Relaxed surfaces of BaNb2O6 (P-31m)

Miller indices refer to the conventional cell with roughly a = 5.4 Å, c = 5.7 Å. A slab's termination, or an adsorbate's site, needn't be the most stable one. Unless it was free, the lattice is the bulk crystal's, which may come from another functional.

A (10-11) slab (3 Ba, 6 Nb and 18 O atoms), relaxed in r2SCAN with the first 9 atoms held:
27
Lattice="5.352 0 0 2.676 7.3199 0 0 0 25.1395" pbc="T T F"
O 0.55 0.127 11.487
O 4.289 4.542 11.49
Nb 2.676 5.599 11.972
O 1.613 3.939 12.227
Ba 2.676 1.45 12.57
O 6.415 6.281 12.912
Nb 5.352 4.621 13.168
O 3.739 5.678 13.65
O 4.802 2.773 13.652
O 3.269 2.954 7.783
O 4.298 0.211 8.018
Nb 2.868 1.447 8.647
O 4.41 6.92 8.673
Ba 5.283 4.316 9.066
O 1.11 1.937 9.354
Nb 0.139 0.155 9.495
O 2.175 5.667 10.041
O 3.89 1.505 10.189
O 1.462 1.395 14.951
O 5.853 4.553 15.098
Nb 5.213 2.745 15.644
O 4.242 0.963 15.785
Ba 2.745 5.904 16.073
Nb 2.484 1.453 16.492
O 3.618 3.3 16.467
O 1.054 2.689 17.121
O 4.759 7.266 17.356

A (11-22) slab (6 Ba, 12 Nb and 36 O atoms), relaxed in r2SCAN with the first 18 atoms held:
54
Lattice="7.7937 0 0 0 9.2699 0 0 0 26.2692" pbc="T T F"
O 0.973 0 11.791
Ba 3.675 0 12.162
Nb 7.572 1.545 12.162
O 1.325 2.794 12.163
O 6.026 2.794 12.161
O 1.325 6.476 12.163
O 6.026 6.476 12.161
Nb 7.572 7.725 12.162
O 6.378 0 12.533
O 2.811 4.635 13.736
O 0.07 1.841 14.106
O 3.163 1.841 14.108
Nb 1.616 3.09 14.107
Ba 5.513 4.635 14.107
Nb 1.616 6.18 14.107
O 0.07 7.429 14.106
O 3.163 7.429 14.108
O 0.421 4.635 14.479
O 4.327 0 7.494
O 2.247 2.411 8.079
O 2.247 6.859 8.079
O 5.367 2.584 8.366
O 5.367 6.686 8.366
Ba 0.356 0 8.586
Nb 3.717 1.533 8.564
Nb 3.717 7.737 8.564
O 2.763 0 9.442
O 6.973 4.635 9.937
O 7.3 1.809 10.207
Nb 5.75 3.095 10.196
Ba 1.876 4.635 10.179
Nb 5.75 6.175 10.196
O 7.3 7.461 10.207
O 4.097 1.99 10.425
O 4.097 7.28 10.425
O 4.536 4.635 10.454
O 4.652 0 15.815
O 5.091 2.645 15.844
O 5.091 6.625 15.844
Ba 7.312 0 16.09
Nb 3.438 1.54 16.073
O 1.889 2.826 16.062
O 1.889 6.444 16.062
Nb 3.438 7.73 16.073
O 2.215 0 16.332
O 6.425 4.635 16.828
Nb 5.471 3.102 17.705
Ba 1.039 4.635 17.683
Nb 5.471 6.168 17.705
O 3.821 2.051 17.903
O 3.821 7.219 17.903
O 6.942 2.224 18.191
O 6.942 7.046 18.191
O 4.861 4.635 18.775

A (10-12) slab (10 Ba, 20 Nb and 60 O atoms), relaxed in r2SCAN with the first 36 atoms held:
90
Lattice="10.704 0 0 0 10.8641 0 0 0 27.8853" pbc="T T F"
O 2.126 3.846 11.776
O 7.478 3.846 11.776
Nb 2.676 5.75 11.928
Nb 8.028 5.75 11.928
O 3.739 7.402 12.236
O 9.091 7.402 12.236
O 4.289 2.275 12.736
O 9.641 2.275 12.736
O 1.063 6.588 12.733
O 6.415 6.588 12.733
Ba 2.676 9.864 12.734
Ba 8.028 9.864 12.734
O 1.613 1.462 13.233
O 6.965 1.462 13.233
Nb 2.676 3.113 13.54
Nb 8.028 3.113 13.54
O 3.226 5.018 13.693
O 8.578 5.018 13.693
O 4.802 10.755 14.193
O 10.154 10.755 14.193
Nb 0 1.795 14.346
Nb 5.352 1.795 14.346
O 1.063 3.447 14.653
O 6.415 3.447 14.653
O 3.739 2.634 15.15
O 9.091 2.634 15.15
Ba 0 5.909 15.151
Ba 5.352 5.909 15.151
O 1.613 9.184 15.153
O 6.965 9.184 15.153
O 4.289 8.371 15.65
O 9.641 8.371 15.65
Nb 0 10.023 15.957
Nb 5.352 10.023 15.957
O 0.55 1.063 16.11
O 5.902 1.063 16.11
O 9.572 10.328 8.035
O 4.282 10.33 8.065
Ba 7.857 7.286 8.253
O 1.605 9.723 8.264
O 7.041 9.647 8.393
O 3.108 2.086 8.752
O 8.547 2.132 8.784
Nb 2.784 0.356 9.057
Nb 8.185 0.408 9.108
O 5.149 7.834 9.276
O 10.045 7.894 9.344
Nb 0.113 9.733 9.357
Nb 5.423 9.756 9.44
O 1.105 0.525 10.044
O 6.459 0.568 10.007
O 6.952 6.186 10.318
Ba 5.222 2.912 10.403
Ba 10.681 2.928 10.397
O 1.541 6.121 10.351
O 3.864 10.717 10.516
O 9.254 10.74 10.532
O 9.581 5.442 10.737
O 4.302 5.433 10.838
Nb 0.044 7.081 11.1
Nb 5.355 7.129 11.148
O 0.697 8.903 11.147
O 5.864 9.003 11.33
O 7.516 6.769 16.556
O 1.979 6.869 16.738
Nb 8.025 8.644 16.738
Nb 2.632 8.691 16.785
O 9.078 10.339 17.048
O 3.799 10.331 17.148
O 4.126 5.033 17.353
O 9.516 5.055 17.369
Ba 2.699 1.981 17.489
Ba 8.158 1.997 17.482
O 1.135 9.652 17.534
O 6.428 9.586 17.567
O 1.571 4.383 17.841
O 6.921 4.341 17.878
Nb 7.957 6.016 18.445
Nb 2.563 6.039 18.529
O 3.335 7.878 18.541
O 8.231 7.939 18.609
Nb 5.195 4.5 18.778
Nb 10.596 4.552 18.828
O 4.833 2.776 19.101
O 10.272 2.823 19.134
O 6.339 6.126 19.493
O 1.071 6.05 19.622
Ba 5.523 8.487 19.632
O 9.098 5.443 19.82
O 3.808 5.445 19.851

A (11-21) slab (10 Ba, 20 Nb and 60 O atoms), relaxed in r2SCAN with the first 28 atoms held:
90
Lattice="7.7937 0 0 -3.2321 14.905 0 0 0 27.8983" pbc="T T F"
O 6.091 2.216 12.011
O 3.901 5.176 12.011
O 0.578 9.668 12.011
O -1.612 12.628 12.011
Ba 0.443 6.093 12.739
Ba 2.724 13.546 12.739
O 0.308 2.518 13.468
O 4.779 7.01 13.468
O 2.589 9.97 13.468
O -0.734 14.463 13.468
Nb 6.178 2.648 13.949
O 6.264 4.634 13.931
Nb 4.34 5.132 13.949
Nb 0.665 10.101 13.949
O 0.752 12.087 13.931
Nb -1.173 12.585 13.949
O 4.253 3.146 13.967
O -1.26 10.599 13.967
O 5.739 0.77 14.43
O 2.416 5.262 14.43
O 0.226 8.222 14.43
O 4.696 12.715 14.43
Ba 2.281 1.687 15.159
Ba 4.562 9.14 15.159
O 6.616 2.605 15.888
O 4.427 5.565 15.888
O 1.104 10.057 15.888
O -1.086 13.017 15.888
O 4.691 0.518 8.289
O 6.681 4.856 8.414
O 2.043 3.865 8.461
O -1.19 8.174 8.474
O 4.258 11.598 8.48
O 0.994 12.259 8.556
Ba 4.345 14.891 8.579
Nb 0.515 4.222 9.287
Nb -1.3 6.631 9.324
Nb 0.865 14.052 9.258
Nb 2.723 11.599 9.375
O -1.091 14.153 9.524
O -0.244 2.368 9.624
O 4.582 6.285 9.733
O 1.969 9.822 9.68
O 0.504 6.076 9.896
O 2.711 13.538 9.863
Ba -1.325 10.279 10.141
Ba 4.001 3.25 10.267
O 0.936 3.912 11.201
O -1.437 7.224 11.211
O 4.413 9.02 11.214
O 3.152 11.388 11.239
O 0.762 14.491 11.172
O 0.166 0.134 11.337
O 2.175 1.584 11.543
Nb 4.397 7.053 11.503
Nb 2.494 9.495 11.526
Nb 0.243 2.128 11.555
Nb -1.147 14.51 11.557
O 2.487 7.564 11.738
O 0.237 0.217 16.161
Nb 2.481 5.653 16.344
Nb 0.639 8.175 16.342
Nb 6.121 0.728 16.395
O 0.549 6.196 16.355
Nb 4.791 13.191 16.372
O 2.558 7.646 16.561
O 4.161 0.556 16.687
O 1.788 3.868 16.698
O -1.27 8.195 16.727
O 4.133 11.297 16.659
O 2.873 13.666 16.684
Ba 6.516 4.53 17.632
Ba 0.817 12.406 17.757
O 2.22 1.704 18.003
O 4.574 9.147 18.036
O 5.936 1.496 18.165
O -2.477 12.864 18.219
O 2.968 5.412 18.275
O 0.583 8.532 18.374
Nb 4.563 11.086 18.524
Nb 4.024 1.149 18.575
Nb 2.209 3.559 18.612
Nb -1.373 8.633 18.64
Ba 2.941 7.794 19.319
O -1.502 10.427 19.343
O 0.681 3.916 19.438
O 3.028 11.087 19.419
O 0.682 14.511 19.425
O 3.837 2.925 19.484
O 5.827 7.262 19.609
